Relaxed structures from a DFT study of an O vacancy near the interface of amorphous Al2O3 on amorphous InGaZn4O7

They can include metastable forms and reference structures, such as a clean host or a free molecule. Learned potentials proposed many of the starting structures, and made any amorphous part.

A periodic cell (Al52Ga11In11O154Zn44, charge +1, net moment 1 μB), relaxed in r2SCAN:
272
Lattice="11 0 0 0 11 0 0 0 25.5228" pbc="T T T"
Al 3.595 1.325 0.032
Zn 3.533 4.394 0.048
O 5.538 3.962 0.15
Zn 0.535 1.329 0.211
Al 10.614 4.583 0.324
Zn 2.236 6.934 0.327
O 8.5 7.612 0.302
Zn 10.498 7.891 0.403
Zn 5.066 8.614 0.381
Ga 6.633 0.458 0.512
In 7.301 5.66 0.494
O 6.975 9.675 0.6
O 3.187 8.809 0.766
Zn 8.581 2.31 1.391
O 2.912 5.586 1.443
O 5.985 7.116 1.463
O 3.933 1.841 1.692
O 10.393 1.605 1.838
O 7.704 4.054 1.995
O 6.859 1.378 2.102
O 10.722 4.531 2.138
O 0.814 7.621 2.087
In 7.709 8.401 2.161
In 5.625 3.16 2.307
Zn 4.379 6.491 2.409
Zn 1.279 5.735 2.603
Zn 2.344 8.909 2.589
Zn 10.725 10.964 2.849
O 9.468 9.482 2.909
O 1.648 10.668 2.984
Ga 3.022 0.925 3.051
Zn 0.332 2.801 3.157
O 4.715 4.808 3.309
O 8.72 6.843 3.383
Zn 10.507 7.897 3.531
In 8.94 4.688 3.591
O 3.696 7.88 3.626
O 6.896 9.559 3.659
Zn 6.29 0.589 3.819
O 2.13 2.415 3.78
O 4.377 10.928 3.792
O 5.429 2.439 4.381
Zn 5.169 8.956 4.419
O 1.808 5.456 4.484
Ga 8.613 10.038 4.604
O 10.218 3.37 4.7
In 3.301 3.838 4.727
O 10.279 0.142 4.836
Zn 5.628 5.675 4.799
O 0.78 8.297 4.95
O 7.426 4.868 5.03
Zn 2.51 7.286 5.11
O 7.648 0.462 5.329
Ga 8.096 6.924 5.254
O 6.288 7.33 5.433
Zn 0.939 10.263 5.42
Zn 4.335 0.569 5.658
O 9.731 6.16 5.798
O 8.823 8.625 5.796
Zn 9.461 1.566 5.934
In 0.307 4.812 5.903
In 6.465 3.21 6.139
O 4.611 4.607 6.102
O 2.482 0.255 6.15
O 5.062 9.75 6.207
O 1.848 3.59 6.677
O 3.304 7.717 6.812
In 10.642 7.915 6.78
Zn 6.657 10.794 6.902
O 5.44 1.453 7.026
Zn 1.602 1.647 7.065
O 8.239 2.478 7.129
Zn 5.447 8.119 7.187
O 0.814 9.536 7.413
Zn 2.976 9.619 7.35
O 10.767 1.517 7.584
O 0.679 6.162 7.6
Zn 4.719 5.121 7.96
O 6.278 4.021 8.19
Zn 2.428 6.854 8.272
O 6.828 9.63 8.422
Zn 9.758 2.901 8.521
Ga 2.046 3.867 8.543
O 5.681 6.752 8.506
Zn 4.302 1.203 8.576
Zn 0.131 10.872 8.645
Zn 7.051 2.331 8.751
O 2.644 2.147 8.882
O 3.929 10.32 8.904
Zn 7.25 5.543 9.001
O 3.19 5.15 9.144
Zn 10.466 5.677 9.141
In 8.516 8.61 9.098
O 8.89 4.576 9.249
O 0.497 3.946 9.511
O 9.61 10.261 9.746
O 5.76 1.425 9.921
O 2.483 7.754 9.916
O 8.634 2.121 10.058
Zn 5.795 10.274 10.071
O 1.253 0.017 10.248
O 7.64 7.128 10.323
O 10.547 7.18 10.326
Zn 5.609 7.367 10.354
In 2.931 9.667 10.678
Ga 8.639 0.465 10.867
In 2.207 1.752 10.982
Ga 8.498 3.711 11.107
Ga 1.191 7.322 11.122
Zn 3.548 5.164 11.207
O 4.861 8.9 11.24
O 6.67 3.98 11.264
Ga 5.482 2.523 11.362
Zn 10.875 10.071 11.438
O 7.251 10.441 11.359
O 3.783 3.241 11.525
Zn 0.519 4.414 11.478
Zn 9.033 7.014 11.721
O 3.563 0.37 11.791
O 9.68 4.963 11.803
O 5.025 6.203 11.893
O 1.79 5.803 12.075
O 1.272 8.889 12.072
O 9.857 0.5 12.224
O 0.812 2.676 12.227
O 9.446 8.702 12.644
Zn 6.512 5.334 12.751
O 8.472 2.674 12.854
Zn 4.776 7.88 12.964
Zn 7.78 9.617 13.02
O 5.693 1.666 13.093
Ga 10.22 2.058 13.187
Al 4.195 0.553 13.396
O 8.045 6.274 13.56
Zn 0.046 8.615 13.695
Zn 9.706 5.331 13.77
O 3.057 7.55 13.871
Zn 4.336 3.295 14.008
Al 2.053 6.09 14.039
Ga 7.141 2.453 14.103
O 6.381 8.341 14.085
Zn 1.641 2.65 14.176
O 2.74 4.431 14.232
O 0.253 6.687 14.212
O 3.271 1.663 14.3
O 6.207 4.106 14.302
O 4.264 9.993 14.301
O 10.492 3.744 14.378
O 0.217 1.288 14.481
O 7.223 10.662 14.593
O 1.265 9.648 14.843
Al 7.6 7.324 14.948
Al 2.889 8.945 14.927
Al 5.813 9.768 15.237
Al 0.374 0.001 15.577
O 7.811 1.907 15.749
O 9.077 7.815 15.825
Al 8.14 0.198 15.967
Al 5.902 4.787 16.035
O 4.355 5.705 15.992
O 1.844 6.033 15.984
Al 0.193 6.722 16.045
O 9.716 10.419 15.951
O 4.606 3.26 16.129
Al 10.75 3.763 16.097
Al 2.984 4.43 16.133
O 1.492 3.258 16.247
O 6.841 6.378 16.202
O 5.326 0.161 16.535
O 10.115 5.416 16.572
O 3.203 8.436 16.579
O 6.388 8.905 16.683
O 7.389 4.156 16.969
Al 9.731 8.964 16.966
O 0.893 0.522 17.096
Al 4.828 1.787 17.071
O 0.338 8.204 17.059
O 9.845 2.856 17.238
Al 3.494 6.503 17.377
Al 1.603 1.999 17.524
Al 7.946 2.533 17.522
Al 8.544 5.376 17.512
O 7.73 0.034 17.714
Al 6.415 7.461 17.775
Al 1.931 8.667 17.808
O 3.277 1.535 17.914
O 3.066 4.728 17.914
Al 6.074 10.251 17.957
O 6.148 2.328 18.19
O 5.01 6.566 18.413
O 7.77 6.598 18.551
O 2.404 7.202 18.608
O 9.456 9.427 18.666
O 2.213 10.032 18.846
O 1.08 2.938 18.922
O 8.765 1.905 19.1
Al 10.181 3.069 19.093
O 9.164 4.577 19.074
O 5.972 8.825 19.059
Al 8.921 0.141 19.236
Al 3.31 0.355 19.24
O 5.067 0.122 19.315
Al 2.487 4.184 19.459
Al 5.712 3.084 19.705
O 6.426 4.681 20.039
Al 5.167 5.926 20.05
O 3.905 3.085 20.076
O 1.109 5.285 20.058
Al 8.164 5.614 20.124
Al 9.975 8.505 20.066
O 0.701 8.404 20.154
O 10.656 0.236 20.267
Al 1.989 6.958 20.311
Al 1.171 10.136 20.413
O 9.306 6.993 20.463
Al 5.007 8.645 20.537
O 3.546 5.569 20.616
O 7.741 10.796 20.563
Al 6.082 0.327 20.839
O 2.43 0.427 20.793
O 10.5 3.011 20.944
O 3.28 8.334 20.963
O 5.862 2.046 21.136
O 5.83 7.16 21.163
Al 0.548 4.342 21.408
Al 10.719 1.41 21.672
O 9.493 9.17 21.666
O 5.283 9.967 21.657
Al 4.194 2.595 21.81
O 2.158 3.742 22.041
O 8.357 5.511 21.996
O 1.797 6.627 22.125
Al 9.004 7.261 22.188
Al 8.367 10.454 22.245
O 0.932 10.052 22.367
O 9.223 1.083 22.549
Al 3.249 5.324 22.48
Al 2.322 0.305 22.588
Al 2.936 8.062 22.729
O 3.932 1.133 22.79
O 4.653 4.046 22.769
O 6.814 0.295 23.01
O 1.04 1.605 22.95
O 10.77 4.785 22.961
Al 5.927 7.217 23.032
O 7.619 7.868 23.047
O 4.17 6.82 23.135
Al 8.938 4.535 23.298
O 10.401 7.468 23.289
O 7.518 3.338 23.367
Al 10.584 9.29 23.365
Al 5.048 10.547 23.382
O 3.24 9.825 23.487
Al 7.877 1.626 23.55
Al 0.791 6.336 23.645
Al 1.622 3.256 23.777
Al 5.983 4.158 23.905
O 8.92 9.886 23.93
O 2.257 5.085 24.084
O 6.451 5.829 24.087
O 5.737 8.831 24.1
O 1.904 7.851 24.213
Al 7.674 8.812 24.592
O 3.012 2.737 24.77
Al 2.092 9.552 24.998
O 5.032 0.383 25.094
O 0.378 3.166 25.131
O 9.011 4.718 25.084
O 0.265 9.518 25.084
O 7.995 1.449 25.276
O 0.309 6.134 25.422
O 2.145 0.306 25.486

A periodic cell (Al52Ga11In11O154Zn44, charge +1, net moment 1 μB), relaxed in r2SCAN:
272
Lattice="11 0 0 0 11 0 0 0 25.5228" pbc="T T T"
Al 3.599 1.326 0.042
Zn 3.552 4.386 0.056
Zn 0.535 1.324 0.216
O 5.553 3.96 0.159
Al 10.622 4.583 0.336
Zn 2.254 6.911 0.305
O 8.503 7.627 0.287
Zn 10.502 7.889 0.44
Zn 5.044 8.605 0.366
Ga 6.638 0.474 0.509
In 7.324 5.686 0.52
O 6.983 9.694 0.585
O 3.167 8.798 0.776
Zn 8.596 2.312 1.401
O 2.93 5.583 1.445
O 5.967 7.138 1.434
O 3.948 1.844 1.7
O 10.4 1.577 1.848
O 7.734 4.054 2.022
O 6.875 1.376 2.107
O 0.78 7.594 2.12
In 7.693 8.44 2.141
O 10.741 4.517 2.151
In 5.661 3.165 2.299
Zn 4.393 6.5 2.409
Zn 1.303 5.72 2.603
Zn 2.304 8.882 2.601
Zn 10.721 10.919 2.846
O 9.492 9.422 2.947
O 1.657 10.665 3.006
Ga 3.035 0.92 3.052
Zn 0.336 2.767 3.167
O 4.76 4.816 3.304
O 8.544 6.831 3.268
In 8.985 4.713 3.613
Zn 10.476 7.776 3.595
O 3.709 7.893 3.616
O 6.908 9.59 3.667
Zn 6.319 0.606 3.842
O 2.147 2.41 3.788
O 4.399 10.955 3.814
O 5.498 2.467 4.385
Zn 5.179 8.968 4.417
O 1.882 5.444 4.47
Ga 8.628 10.019 4.617
O 10.224 3.323 4.716
In 3.348 3.827 4.704
O 10.282 0.125 4.843
Zn 5.649 5.675 4.806
O 0.849 8.346 4.923
O 7.495 4.942 5.12
Zn 2.544 7.287 5.1
Ga 8.076 6.913 5.167
O 9.946 6.225 5.281
O 7.671 0.437 5.37
O 6.267 7.354 5.411
Zn 0.988 10.29 5.368
Zn 4.342 0.56 5.678
In 0.353 4.796 5.849
O 8.822 8.565 5.798
Zn 9.464 1.566 5.934
O 4.632 4.601 6.103
O 2.492 0.267 6.163
In 6.475 3.224 6.166
O 5.049 9.739 6.221
O 1.861 3.591 6.687
In 10.68 7.943 6.706
O 3.287 7.694 6.829
Zn 6.652 10.778 6.919
O 5.445 1.45 7.036
Zn 1.592 1.647 7.064
O 8.241 2.491 7.138
Zn 5.434 8.101 7.183
O 0.825 9.542 7.413
Zn 2.963 9.608 7.36
O 10.763 1.514 7.593
O 0.569 6.168 7.55
Zn 4.698 5.121 7.962
O 6.249 4.008 8.219
Zn 2.361 6.84 8.261
O 6.829 9.614 8.435
Zn 9.755 2.899 8.527
O 5.671 6.742 8.509
Zn 4.298 1.197 8.582
Ga 2.038 3.848 8.554
Zn 0.127 10.864 8.646
Zn 7.048 2.32 8.759
O 2.636 2.135 8.894
O 3.925 10.314 8.909
Zn 7.223 5.528 9.028
O 3.157 5.16 9.135
In 8.52 8.588 9.099
Zn 10.432 5.681 9.151
O 8.87 4.569 9.253
O 0.481 3.961 9.504
O 9.603 10.249 9.745
O 5.755 1.416 9.929
O 2.442 7.756 9.896
O 8.63 2.113 10.064
Zn 5.788 10.263 10.076
O 1.243 0.011 10.255
O 7.628 7.121 10.332
O 10.524 7.184 10.329
Zn 5.599 7.364 10.355
In 2.92 9.658 10.677
Ga 8.631 0.453 10.865
In 2.203 1.741 10.993
Ga 8.49 3.702 11.115
Ga 1.172 7.32 11.123
Zn 3.536 5.162 11.209
O 4.844 8.89 11.242
O 6.663 3.976 11.271
Ga 5.473 2.52 11.365
Zn 10.867 10.066 11.442
O 7.24 10.437 11.367
O 3.773 3.238 11.514
Zn 0.511 4.41 11.477
Zn 9.016 7.013 11.734
O 3.559 0.359 11.796
O 9.672 4.959 11.804
O 5.016 6.197 11.895
O 1.779 5.802 12.073
O 1.264 8.883 12.076
O 9.846 0.493 12.226
O 0.802 2.672 12.224
O 9.44 8.7 12.652
Zn 6.503 5.331 12.757
O 8.467 2.672 12.861
Zn 4.772 7.875 12.969
Zn 7.777 9.62 13.027
O 5.684 1.667 13.098
Ga 10.214 2.05 13.188
Al 4.189 0.55 13.401
O 8.04 6.271 13.565
Zn 0.041 8.613 13.701
Zn 9.702 5.325 13.773
O 3.053 7.547 13.875
Zn 4.333 3.29 14.022
Al 2.047 6.088 14.042
Ga 7.136 2.45 14.109
O 6.378 8.341 14.09
Zn 1.633 2.653 14.178
O 2.738 4.431 14.232
O 0.248 6.684 14.214
O 3.261 1.662 14.297
O 6.204 4.104 14.309
O 4.261 9.992 14.309
O 10.493 3.74 14.382
O 0.216 1.283 14.478
O 7.219 10.664 14.599
O 1.262 9.644 14.847
Al 2.886 8.942 14.933
Al 7.598 7.323 14.953
Al 5.81 9.768 15.244
Al 0.373 -0.001 15.579
O 7.81 1.907 15.754
O 9.078 7.813 15.828
Al 8.138 0.198 15.973
Al 5.901 4.788 16.042
O 4.352 5.703 15.997
O 1.838 6.03 15.985
Al 0.188 6.721 16.048
O 9.714 10.418 15.954
O 4.603 3.257 16.134
Al 10.749 3.763 16.102
Al 2.979 4.431 16.137
O 6.836 6.379 16.206
O 1.491 3.257 16.25
O 5.324 0.161 16.542
O 10.113 5.414 16.576
O 3.201 8.432 16.584
O 6.392 8.907 16.689
O 7.389 4.157 16.974
Al 9.731 8.963 16.97
O 0.894 0.522 17.096
Al 4.828 1.787 17.081
O 0.337 8.202 17.064
O 9.845 2.856 17.244
Al 3.495 6.502 17.384
Al 1.604 1.998 17.529
Al 7.946 2.533 17.528
Al 8.544 5.374 17.519
O 7.73 0.037 17.72
Al 6.415 7.461 17.78
Al 1.93 8.665 17.815
O 3.277 1.536 17.922
O 3.064 4.728 17.919
Al 6.074 10.252 17.965
O 6.148 2.331 18.197
O 5.012 6.563 18.418
O 7.771 6.598 18.555
O 2.405 7.2 18.614
O 9.458 9.428 18.668
O 1.081 2.937 18.925
O 2.215 10.032 18.85
O 8.767 1.906 19.106
Al 10.183 3.07 19.1
O 9.165 4.577 19.08
O 5.969 8.825 19.064
Al 8.923 0.142 19.242
Al 3.312 0.355 19.247
O 5.07 0.126 19.321
Al 2.488 4.182 19.463
Al 5.714 3.087 19.712
O 6.429 4.684 20.046
O 3.907 3.089 20.085
O 1.112 5.283 20.064
Al 8.166 5.615 20.131
Al 5.168 5.928 20.057
Al 9.978 8.506 20.068
O 0.704 8.404 20.157
O 10.659 0.238 20.271
Al 1.992 6.956 20.318
Al 1.172 10.135 20.42
O 9.308 6.994 20.464
Al 5.008 8.648 20.545
O 3.548 5.571 20.624
O 7.741 10.797 20.566
Al 6.084 0.331 20.848
O 2.43 0.425 20.8
O 10.507 3.013 20.949
O 3.28 8.336 20.969
O 5.865 2.051 21.143
O 5.828 7.161 21.169
Al 0.553 4.343 21.418
Al 10.724 1.412 21.678
O 9.495 9.171 21.666
O 5.282 9.972 21.662
Al 4.2 2.601 21.821
O 8.36 5.518 22.004
O 2.163 3.745 22.054
O 1.799 6.625 22.131
Al 9.004 7.27 22.188
Al 8.373 10.457 22.246
O 0.932 10.053 22.375
O 9.225 1.088 22.548
Al 3.253 5.327 22.491
Al 2.325 0.306 22.594
Al 2.936 8.065 22.734
O 3.934 1.135 22.793
O 4.661 4.052 22.783
O 6.817 0.3 23.013
O 1.043 1.607 22.958
O 10.773 4.787 22.97
Al 5.93 7.22 23.04
O 7.616 7.884 23.039
O 4.171 6.825 23.146
Al 8.94 4.546 23.311
O 10.399 7.469 23.291
O 7.526 3.347 23.37
Al 10.587 9.289 23.377
Al 5.05 10.552 23.387
O 3.24 9.828 23.496
Al 7.882 1.633 23.551
Al 0.786 6.34 23.649
Al 1.625 3.257 23.789
Al 5.997 4.169 23.917
O 8.927 9.894 23.929
O 2.263 5.089 24.096
O 6.464 5.839 24.103
O 5.735 8.838 24.1
O 1.898 7.856 24.213
Al 7.679 8.82 24.588
O 3.016 2.736 24.778
Al 2.088 9.551 25.008
O 5.034 0.39 25.097
O 0.381 3.164 25.141
O 9.017 4.724 25.098
O 0.264 9.517 25.099
O 8.002 1.464 25.278
O 0.315 6.135 25.43
O 2.15 0.305 25.501

A periodic cell (Al52Ga11In11O154Zn44, charge +2), relaxed in r2SCAN:
272
Lattice="11 0 0 0 11 0 0 0 25.5228" pbc="T T T"
O 2.171 0.299 0.021
Al 3.615 1.326 0.048
Zn 3.579 4.388 0.036
Zn 0.548 1.315 0.192
O 5.579 3.958 0.154
Al 10.635 4.578 0.327
Zn 2.268 6.91 0.312
O 8.522 7.633 0.285
Zn 10.516 7.885 0.393
Zn 5.057 8.608 0.362
Ga 6.654 0.475 0.506
In 7.34 5.69 0.507
O 6.999 9.697 0.592
O 3.185 8.799 0.783
Zn 8.625 2.303 1.393
O 2.969 5.576 1.44
O 5.995 7.144 1.419
O 3.984 1.847 1.706
O 10.427 1.563 1.849
O 7.761 4.042 2.017
O 6.907 1.362 2.116
O 10.766 4.51 2.145
O 0.829 7.578 2.084
In 7.716 8.447 2.139
In 5.702 3.157 2.286
Zn 4.436 6.489 2.387
Zn 1.34 5.699 2.582
Zn 2.336 8.869 2.61
Zn 10.725 10.906 2.83
O 9.535 9.385 2.984
Ga 3.079 0.919 3.051
O 1.686 10.665 3.058
Zn 0.362 2.758 3.16
O 4.83 4.817 3.303
O 8.513 6.821 3.26
Zn 10.532 7.731 3.542
In 9.01 4.713 3.591
O 3.781 7.891 3.602
O 6.968 9.577 3.708
O 2.178 2.404 3.794
O 4.444 10.955 3.821
Zn 6.382 0.591 3.854
O 5.543 2.455 4.402
Zn 5.221 8.971 4.433
O 1.937 5.441 4.454
O 10.248 3.327 4.712
In 3.4 3.829 4.669
Ga 8.687 9.986 4.663
Zn 5.705 5.692 4.807
O 0.984 8.393 4.817
O 10.321 0.114 4.851
O 10.061 6.274 5.148
Zn 2.641 7.263 5.074
O 7.566 4.968 5.156
Ga 8.123 6.922 5.159
Zn 1.115 10.352 5.217
O 7.717 0.399 5.421
O 6.318 7.364 5.45
Zn 4.399 0.585 5.676
In 0.388 4.801 5.811
Zn 9.486 1.553 5.944
O 8.895 8.531 5.886
O 4.662 4.611 6.085
O 2.54 0.298 6.164
In 6.503 3.242 6.168
O 5.048 9.735 6.244
In 10.839 7.976 6.549
O 1.867 3.611 6.693
O 3.297 7.675 6.832
Zn 6.674 10.743 6.944
Zn 1.591 1.663 7.032
O 5.496 1.44 7.072
O 8.262 2.509 7.143
Zn 5.499 8.102 7.215
Zn 3.005 9.608 7.324
O 0.87 9.531 7.408
O 0.51 6.209 7.528
O 10.775 1.527 7.595
Zn 4.666 5.105 7.946
O 6.216 3.984 8.228
Zn 2.344 6.848 8.252
Zn 9.75 2.924 8.518
O 5.64 6.714 8.536
O 6.779 9.544 8.453
Zn 4.283 1.225 8.568
Ga 2.016 3.85 8.557
Zn 0.157 10.859 8.606
Zn 7.025 2.293 8.733
O 2.626 2.147 8.901
O 3.887 10.341 8.919
O 3.129 5.171 9.13
Zn 7.165 5.505 9.062
Zn 10.4 5.706 9.135
O 8.838 4.598 9.264
O 0.444 3.989 9.48
In 8.248 8.824 9.727
O 9.624 10.332 9.725
O 2.391 7.755 9.893
O 5.756 1.398 9.956
O 8.605 2.149 10.062
Zn 5.658 10.307 10.066
O 1.226 0.034 10.257
O 10.426 7.241 10.274
O 7.542 7.048 10.443
Zn 5.465 7.309 10.363
In 2.874 9.65 10.678
Ga 8.643 0.526 10.878
In 2.207 1.747 10.999
Ga 8.462 3.737 11.114
Ga 1.082 7.337 11.088
Zn 3.467 5.166 11.221
O 4.817 8.891 11.238
O 7.346 10.257 11.207
O 6.635 4.01 11.261
Ga 5.457 2.546 11.363
O 3.752 3.245 11.499
Zn 0.489 4.397 11.466
Zn 10.886 10.152 11.468
O 3.554 0.345 11.784
O 9.663 4.963 11.827
Zn 9.008 6.92 11.796
O 4.944 6.19 11.928
O 1.711 5.824 12.043
O 1.214 8.888 12.058
O 0.763 2.659 12.201
O 9.77 0.479 12.293
O 9.4 8.679 12.598
O 8.442 2.683 12.841
Zn 6.459 5.348 12.768
Zn 4.743 7.885 12.988
O 5.699 1.639 13.062
Zn 7.776 9.615 13.053
Ga 10.19 2.072 13.214
Al 4.187 0.547 13.389
O 8.012 6.253 13.59
Zn 10.998 8.61 13.686
Zn 9.669 5.306 13.823
O 3.011 7.554 13.859
Zn 4.315 3.311 14.039
Al 2.005 6.096 14.034
Ga 7.115 2.454 14.103
O 6.367 8.348 14.08
Zn 1.624 2.648 14.176
O 2.704 4.436 14.205
O 0.202 6.688 14.196
O 3.265 1.677 14.263
O 6.176 4.101 14.301
O 4.243 9.99 14.303
O 0.23 1.263 14.447
O 10.466 3.715 14.392
O 7.197 10.676 14.574
O 1.232 9.633 14.829
Al 2.858 8.94 14.93
Al 7.574 7.327 14.969
Al 5.791 9.776 15.249
Al 0.356 10.993 15.57
O 7.804 1.911 15.736
O 9.076 7.809 15.814
O 9.694 10.413 15.93
Al 8.121 0.201 15.961
Al 5.878 4.79 16.049
O 4.322 5.706 15.982
O 1.79 6.02 15.956
Al 0.15 6.733 16.037
O 4.587 3.262 16.133
Al 10.743 3.76 16.113
Al 2.944 4.448 16.129
O 1.482 3.248 16.24
O 6.795 6.386 16.203
O 5.324 0.163 16.534
O 10.092 5.409 16.561
O 3.186 8.429 16.576
O 6.418 8.917 16.678
O 7.382 4.157 16.965
Al 9.717 8.968 16.967
O 0.878 0.52 17.083
Al 4.821 1.792 17.081
O 0.323 8.206 17.06
O 9.833 2.852 17.245
Al 3.504 6.503 17.395
Al 1.597 1.989 17.526
Al 7.938 2.527 17.528
Al 8.545 5.357 17.533
O 7.729 0.058 17.71
Al 6.416 7.464 17.779
Al 1.918 8.663 17.818
O 3.27 1.53 17.913
O 3.045 4.738 17.907
Al 6.08 10.261 17.965
O 6.143 2.337 18.19
O 5.019 6.552 18.412
O 7.776 6.599 18.543
O 2.408 7.201 18.612
O 9.448 9.436 18.662
O 2.215 10.036 18.841
O 1.075 2.939 18.915
O 5.957 8.824 19.049
O 8.758 1.913 19.114
Al 10.18 3.066 19.108
O 9.169 4.578 19.086
Al 8.927 0.15 19.245
Al 3.316 0.353 19.243
O 5.076 0.131 19.315
Al 2.487 4.183 19.456
Al 5.718 3.091 19.711
O 6.437 4.687 20.046
O 3.91 3.095 20.073
O 1.118 5.281 20.067
Al 8.17 5.62 20.136
Al 5.176 5.93 20.059
O 0.705 8.406 20.141
Al 9.978 8.513 20.062
O 10.662 0.24 20.263
Al 1.996 6.957 20.319
Al 1.176 10.136 20.414
O 9.303 7.004 20.459
Al 5.009 8.652 20.542
O 3.554 5.576 20.621
O 7.742 10.794 20.563
Al 6.088 0.337 20.849
O 2.434 0.43 20.792
O 10.517 3.009 20.952
O 3.281 8.342 20.967
O 5.864 2.056 21.14
O 5.837 7.169 21.163
Al 0.565 4.337 21.419
Al 10.734 1.407 21.678
O 9.507 9.176 21.664
O 5.284 9.976 21.658
Al 4.193 2.608 21.816
O 8.375 5.521 22.004
O 2.179 3.736 22.052
O 1.808 6.629 22.131
Al 9.015 7.273 22.188
Al 8.377 10.456 22.244
O 0.944 10.052 22.361
O 9.233 1.085 22.544
Al 3.266 5.332 22.488
Al 2.336 0.304 22.585
Al 2.942 8.07 22.735
O 3.941 1.139 22.79
O 4.671 4.056 22.78
O 6.824 0.304 23.009
O 1.053 1.599 22.965
O 10.788 4.785 22.97
Al 5.94 7.226 23.035
O 7.626 7.888 23.036
O 4.181 6.832 23.141
Al 8.956 4.544 23.305
O 10.411 7.473 23.295
O 7.542 3.347 23.363
Al 10.597 9.297 23.366
Al 5.059 10.559 23.385
Al 7.893 1.634 23.546
O 3.245 9.835 23.501
Al 0.8 6.339 23.647
Al 1.639 3.253 23.788
Al 6.013 4.17 23.906
O 8.936 9.897 23.928
O 2.278 5.086 24.092
O 6.473 5.842 24.095
O 5.749 8.846 24.1
O 1.911 7.856 24.219
Al 7.69 8.824 24.585
O 3.024 2.732 24.785
Al 2.105 9.552 25.015
O 5.05 0.393 25.098
O 0.389 3.157 25.136
O 9.029 4.724 25.095
O 0.278 9.531 25.09
O 8.015 1.466 25.275
O 0.33 6.127 25.425
